Relaxed surfaces of Cr3Al4Te10 (R3m)

Miller indices refer to the conventional cell with roughly a = 8.2 Å, c = 51.1 Å. A slab's termination, or an adsorbate's site, needn't be the most stable one. Unless it was free, the lattice is the bulk crystal's, which may come from another functional.

A (0001) slab (8 Al, 6 Cr and 20 Te atoms, net moment 20 μB), relaxed in r2SCAN+rVV10:
34
Lattice="8.1939 0 0 -4.097 7.0962 0 0 0 27.86" pbc="T T F"
Te 0 0 7.133
Te -2.016 3.567 7.248
Te 2.016 3.567 7.248
Te 0 7.059 7.248
Al 4.097 2.365 8.34
Al 0 2.297 8.49
Al -2.108 5.948 8.49
Al 2.108 5.948 8.49
Te 4.097 2.365 10.912
Te 0 2.472 11.017
Te -1.956 5.86 11.017
Te 1.956 5.86 11.017
Cr 2.082 1.202 12.32
Cr 6.112 1.202 12.32
Cr 4.097 4.692 12.32
Te 0 0 13.928
Te 4.097 0.053 13.928
Te 2.094 3.522 13.928
Te 6.1 3.522 13.928
Cr 2.082 1.202 15.536
Cr 6.112 1.202 15.536
Cr 4.097 4.692 15.536
Te 0 2.473 16.838
Te -1.955 5.86 16.838
Te 1.955 5.86 16.838
Te 4.097 2.365 16.943
Al 0 2.296 19.365
Al -2.109 5.948 19.365
Al 2.109 5.948 19.365
Al 4.097 2.365 19.516
Te -2.016 3.567 20.606
Te 2.016 3.567 20.606
Te 0 7.059 20.606
Te 0 0 20.724
